Relaxed structures: P63/mmc Ti3Al(10-10) on P63mc BeO(11-20)

3 cells of Ti3Al(10-10) on 4 of BeO(11-20), with [0001] along [1-100]; the film is strained by +1.4% and +0.7% in the plane and −0.8% along its normal. The learned potential PET-MAD placed the film on the substrate, for up to three pairs of terminations. DFT then relaxed up to 6 Å on each side of the interface, with the rest of the substrate held and the rest of the film rigid, and the same atoms of each slab alone.

The strained slab of P63/mmc Ti3Al(10-10) alone (18 Al and 54 Ti atoms), relaxed in r2SCAN+rVV10:
72
Lattice="0 4.657 0 -17.4649 0 0 0 0 25.92" pbc="T T F"
Ti -16.84 0.024 6.511
Ti -13.777 0.023 6.512
Ti -11.018 0.024 6.511
Ti -7.955 0.023 6.512
Ti -5.196 0.024 6.511
Ti -2.134 0.023 6.512
Al -15.308 2.352 7.129
Al -9.486 2.352 7.129
Al -3.665 2.352 7.129
Ti -12.397 2.352 7.294
Ti -6.576 2.352 7.295
Ti -0.754 2.352 7.295
Ti -15.309 0.025 8.789
Ti -9.487 0.025 8.789
Ti -3.665 0.025 8.789
Al -12.397 0.024 8.874
Al -6.576 0.024 8.874
Al -0.754 0.024 8.874
Ti -16.806 2.351 9.637
Ti -13.811 2.353 9.637
Ti -10.985 2.352 9.637
Ti -7.99 2.353 9.637
Ti -5.163 2.352 9.637
Ti -2.168 2.353 9.637
Ti -16.799 0.02 11.349
Ti -13.817 0.027 11.349
Ti -10.977 0.02 11.349
Ti -7.995 0.027 11.349
Ti -5.155 0.02 11.349
Ti -2.173 0.027 11.349
Al -12.398 2.35 12.136
Al -6.576 2.35 12.136
Al -0.754 2.35 12.136
Ti -15.309 2.353 12.151
Ti -9.487 2.353 12.151
Ti -3.666 2.353 12.151
Al -15.306 0.024 13.787
Ti -12.396 0.023 13.773
Al -9.484 0.024 13.787
Ti -6.574 0.023 13.773
Al -3.662 0.024 13.787
Ti -0.753 0.023 13.773
Ti -13.889 2.346 14.574
Ti -8.068 2.346 14.574
Ti -2.246 2.346 14.574
Ti -16.732 2.358 14.576
Ti -10.91 2.358 14.576
Ti -5.088 2.358 14.576
Ti -16.731 0.027 16.288
Ti -13.881 0.024 16.29
Ti -10.909 0.027 16.288
Ti -8.059 0.024 16.29
Ti -5.088 0.027 16.288
Ti -2.238 0.024 16.29
Al -15.307 2.352 17.022
Al -9.486 2.352 17.022
Al -3.664 2.352 17.022
Ti -12.396 2.355 17.099
Ti -6.574 2.355 17.099
Ti -0.753 2.355 17.099
Ti -15.306 0.02 18.654
Ti -9.485 0.02 18.654
Ti -3.663 0.02 18.654
Al -12.395 0.023 18.758
Al -6.573 0.023 18.758
Al -0.752 0.023 18.758
Ti -16.698 2.351 19.383
Ti -13.914 2.352 19.381
Ti -10.877 2.351 19.383
Ti -8.093 2.352 19.381
Ti -5.055 2.351 19.383
Ti -2.271 2.352 19.381

The interface (18 Al, 96 Be, 96 O and 54 Ti atoms), relaxed in r2SCAN+rVV10:
264
Lattice="0 4.657 0 -17.4649 0 0 0 0 43.2" pbc="T T F"
O -14.708 0.756 6.936
O -10.342 0.756 6.936
O -5.976 0.756 6.936
O -1.61 0.756 6.936
O -16.892 3.904 6.937
O -12.526 3.904 6.937
O -8.159 3.904 6.937
O -3.793 3.904 6.937
Be -13.206 0.61 7.117
Be -8.84 0.61 7.117
Be -4.474 0.61 7.117
Be -0.107 0.61 7.117
Be -15.39 4.052 7.117
Be -11.024 4.052 7.117
Be -6.658 4.052 7.117
Be -2.291 4.052 7.117
O -16.927 1.551 8.232
Be -15.279 1.57 8.2
O -12.561 1.551 8.232
Be -10.913 1.57 8.2
O -8.194 1.551 8.232
Be -6.546 1.57 8.2
O -3.828 1.551 8.232
Be -2.18 1.57 8.2
Be -17.463 3.09 8.2
O -14.745 3.108 8.232
Be -13.097 3.09 8.2
O -10.378 3.108 8.232
Be -8.73 3.09 8.2
O -6.012 3.108 8.232
Be -4.364 3.09 8.2
O -1.646 3.108 8.232
O -14.749 0.781 9.59
Be -13.103 0.772 9.605
O -10.383 0.781 9.59
Be -8.737 0.772 9.605
O -6.017 0.781 9.59
Be -4.371 0.772 9.605
O -1.651 0.781 9.59
Be -0.004 0.772 9.605
O -16.932 3.877 9.59
Be -15.286 3.886 9.606
O -12.566 3.877 9.59
Be -10.92 3.886 9.606
O -8.2 3.877 9.59
Be -6.554 3.886 9.606
O -3.833 3.877 9.59
Be -2.188 3.886 9.606
O -16.932 1.552 10.927
Be -15.282 1.552 10.927
O -12.566 1.552 10.927
Be -10.916 1.552 10.927
O -8.2 1.552 10.927
Be -6.55 1.552 10.927
O -3.833 1.552 10.927
Be -2.183 1.552 10.927
O -14.749 3.105 10.927
Be -13.099 3.105 10.927
O -10.383 3.105 10.927
Be -8.733 3.105 10.927
O -6.017 3.105 10.927
Be -4.366 3.105 10.927
O -1.65 3.105 10.927
Be 0 3.105 10.927
O -14.749 0.776 12.272
Be -13.099 0.776 12.272
O -10.383 0.776 12.272
Be -8.733 0.776 12.272
O -6.017 0.776 12.272
Be -4.366 0.776 12.272
O -1.65 0.776 12.272
Be 0 0.776 12.272
O -16.932 3.881 12.272
Be -15.282 3.881 12.272
O -12.566 3.881 12.272
Be -10.916 3.881 12.272
O -8.2 3.881 12.272
Be -6.55 3.881 12.272
O -3.833 3.881 12.272
Be -2.183 3.881 12.272
O -16.932 1.552 13.616
Be -15.282 1.552 13.616
O -12.566 1.552 13.616
Be -10.916 1.552 13.616
O -8.2 1.552 13.616
Be -6.55 1.552 13.616
O -3.833 1.552 13.616
Be -2.183 1.552 13.616
O -14.749 3.105 13.616
Be -13.099 3.105 13.616
O -10.383 3.105 13.616
Be -8.733 3.105 13.616
O -6.017 3.105 13.616
Be -4.366 3.105 13.616
O -1.65 3.105 13.616
Be 0 3.105 13.616
O -14.749 0.776 14.96
Be -13.099 0.776 14.96
O -10.383 0.776 14.96
Be -8.733 0.776 14.96
O -6.017 0.776 14.96
Be -4.366 0.776 14.96
O -1.65 0.776 14.96
Be 0 0.776 14.96
O -16.932 3.881 14.96
Be -15.282 3.881 14.96
O -12.566 3.881 14.96
Be -10.916 3.881 14.96
O -8.2 3.881 14.96
Be -6.55 3.881 14.96
O -3.833 3.881 14.96
Be -2.183 3.881 14.96
O -16.932 1.552 16.305
Be -15.282 1.552 16.305
O -12.566 1.552 16.305
Be -10.916 1.552 16.305
O -8.2 1.552 16.305
Be -6.55 1.552 16.305
O -3.833 1.552 16.305
Be -2.183 1.552 16.305
O -14.749 3.105 16.305
Be -13.099 3.105 16.305
O -10.383 3.105 16.305
Be -8.733 3.105 16.305
O -6.017 3.105 16.305
Be -4.366 3.105 16.305
O -1.65 3.105 16.305
Be 0 3.105 16.305
Be -13.1 0.783 17.649
O -6.021 0.768 17.644
Be -4.37 0.756 17.63
O -1.643 0.762 17.636
O -8.205 3.885 17.647
O -3.833 3.863 17.644
Be -2.181 3.868 17.645
Be -17.463 0.776 17.657
O -14.747 0.789 17.658
O -10.383 0.786 17.654
Be -8.73 0.782 17.652
O -16.924 3.881 17.655
Be -15.282 3.89 17.655
O -12.564 3.887 17.651
Be -10.914 3.89 17.652
Be -6.552 3.875 17.651
Be -6.557 1.54 18.992
O -3.834 1.509 18.96
Be -2.175 1.526 18.977
O -16.923 1.558 19.009
Be -15.286 1.579 18.998
O -12.563 1.569 18.994
Be -10.914 1.578 18.986
O -8.205 1.562 18.994
O -14.745 3.133 19.014
Be -13.102 3.12 18.992
O -10.385 3.127 19.009
Be -8.73 3.117 18.992
O -6.022 3.087 18.984
Be -4.375 3.057 18.97
O -1.645 3.079 18.965
Be -0.001 3.106 18.998
O -6.036 0.745 20.336
Be -4.397 0.685 20.272
O -1.618 0.718 20.306
Be -13.101 0.797 20.339
O -10.373 0.809 20.347
O -3.834 3.811 20.32
Be -2.19 3.834 20.328
O -12.558 3.908 20.341
O -8.192 3.904 20.331
Be -17.451 0.778 20.386
O -14.734 0.826 20.36
Be -8.72 0.799 20.361
O -16.914 3.892 20.359
Be -15.276 3.931 20.371
Be -10.919 3.927 20.365
Be -6.534 3.858 20.372
O -3.795 1.431 21.53
Be -2.191 1.523 21.579
Be -10.902 1.633 21.616
Be -15.293 1.719 21.629
Be -4.374 2.916 21.581
O -5.938 3.017 21.637
O -1.677 3.006 21.578
Be -8.746 3.106 21.61
Be -0.096 3.099 21.65
O -16.859 1.602 21.715
O -12.522 1.583 21.665
O -8.241 1.618 21.678
Be -6.607 1.595 21.662
Be -13.091 3.116 21.654
O -14.71 3.178 21.718
O -10.373 3.18 21.711
Al -12.735 0.336 23.321
Ti -3.953 0.469 23.312
Ti -15.865 4.649 23.389
Al -1.157 0.145 23.537
Ti -9.685 4.62 23.461
Al -6.87 0.051 23.559
Ti -14.206 2.688 23.945
Ti -11.346 2.7 23.864
Ti -8.362 2.333 24.024
Ti -17.055 2.387 24.048
Ti -5.463 2.451 24.068
Ti -2.573 2.548 24.073
Ti -14.187 0.237 25.719
Ti -11.306 0.238 25.717
Ti -8.298 0.149 25.833
Ti -17.165 0.166 25.833
Ti -5.428 0.103 25.866
Ti -2.562 0.139 25.878
Ti -9.843 2.539 26.515
Al -6.902 2.471 26.539
Al -1.102 2.489 26.538
Al -12.74 2.558 26.48
Ti -15.633 2.537 26.55
Ti -4.005 2.459 26.598
Al -15.643 0.176 28.214
Ti -12.734 0.175 28.2
Al -9.822 0.176 28.214
Ti -6.912 0.175 28.2
Al -4 0.176 28.214
Ti -1.091 0.175 28.2
Ti -17.07 2.51 29.003
Ti -14.227 2.498 29
Ti -11.248 2.51 29.003
Ti -8.406 2.498 29
Ti -5.426 2.51 29.003
Ti -2.584 2.498 29
Ti -17.065 0.179 30.709
Ti -14.226 0.172 30.709
Ti -11.244 0.179 30.709
Ti -8.404 0.172 30.709
Ti -5.422 0.179 30.709
Ti -2.583 0.172 30.709
Al -15.646 2.502 31.497
Ti -12.736 2.505 31.511
Al -9.825 2.502 31.497
Ti -6.914 2.505 31.511
Al -4.003 2.502 31.497
Ti -1.093 2.505 31.511
Ti -15.644 0.174 33.141
Al -12.735 0.177 33.131
Ti -9.822 0.174 33.141
Al -6.913 0.177 33.131
Ti -4.001 0.174 33.141
Al -1.091 0.177 33.131
Ti -17.121 2.505 33.94
Ti -14.182 2.502 33.945
Ti -11.299 2.505 33.94
Ti -8.361 2.502 33.945
Ti -5.478 2.505 33.94
Ti -2.539 2.502 33.945
Ti -17.125 0.179 35.585
Ti -14.136 0.174 35.593
Ti -11.304 0.179 35.585
Ti -8.315 0.174 35.593
Ti -5.482 0.179 35.585
Ti -2.493 0.174 35.593
Ti -15.644 2.504 36.373
Al -12.731 2.505 36.391
Ti -9.823 2.504 36.373
Al -6.909 2.505 36.391
Ti -4.001 2.504 36.373
Al -1.088 2.505 36.391

The strained slab of P63/mmc Ti3Al(10-10) alone (18 Al and 54 Ti atoms), relaxed in r2SCAN+rVV10:
72
Lattice="0 4.657 0 -17.4649 0 0 0 0 26.88" pbc="T T F"
Ti -15.751 0.103 6.847
Ti -9.929 0.104 6.85
Ti -4.107 0.103 6.848
Al -12.841 0.104 6.894
Al -7.019 0.104 6.895
Al -1.198 0.103 6.894
Ti -17.207 2.432 7.694
Ti -14.294 2.433 7.693
Ti -11.385 2.432 7.694
Ti -8.472 2.433 7.692
Ti -5.564 2.433 7.694
Ti -2.651 2.432 7.693
Ti -17.229 0.103 9.369
Ti -14.278 0.104 9.37
Ti -11.408 0.104 9.37
Ti -8.457 0.104 9.37
Ti -5.586 0.104 9.37
Ti -2.635 0.104 9.37
Al -12.843 2.432 10.126
Al -7.022 2.433 10.126
Al -1.2 2.432 10.126
Ti -15.755 2.433 10.178
Ti -9.934 2.433 10.178
Ti -4.112 2.433 10.178
Al -15.751 0.104 11.799
Ti -12.841 0.104 11.785
Al -9.93 0.104 11.799
Ti -7.02 0.104 11.785
Al -4.108 0.104 11.799
Ti -1.198 0.104 11.785
Ti -17.177 2.439 12.588
Ti -14.335 2.427 12.586
Ti -11.356 2.439 12.588
Ti -8.513 2.427 12.586
Ti -5.534 2.439 12.588
Ti -2.692 2.427 12.586
Ti -17.173 0.108 14.294
Ti -14.334 0.101 14.294
Ti -11.351 0.108 14.294
Ti -8.512 0.101 14.294
Ti -5.53 0.108 14.294
Ti -2.69 0.101 14.294
Al -15.754 2.431 15.082
Ti -12.844 2.434 15.096
Al -9.932 2.431 15.082
Ti -7.022 2.434 15.096
Al -4.111 2.431 15.082
Ti -1.2 2.434 15.096
Ti -15.752 0.103 16.727
Al -12.842 0.106 16.716
Ti -9.93 0.103 16.727
Al -7.021 0.106 16.716
Ti -4.108 0.103 16.727
Al -1.199 0.106 16.716
Ti -17.229 2.433 17.525
Ti -14.29 2.431 17.53
Ti -11.407 2.433 17.525
Ti -8.468 2.431 17.53
Ti -5.585 2.433 17.525
Ti -2.647 2.431 17.53
Ti -17.233 0.108 19.17
Ti -14.244 0.103 19.178
Ti -11.411 0.108 19.17
Ti -8.422 0.103 19.178
Ti -5.59 0.108 19.17
Ti -2.601 0.103 19.178
Ti -15.752 2.432 19.958
Al -12.839 2.433 19.976
Ti -9.93 2.432 19.958
Al -7.017 2.433 19.976
Ti -4.109 2.432 19.958
Al -1.195 2.433 19.976
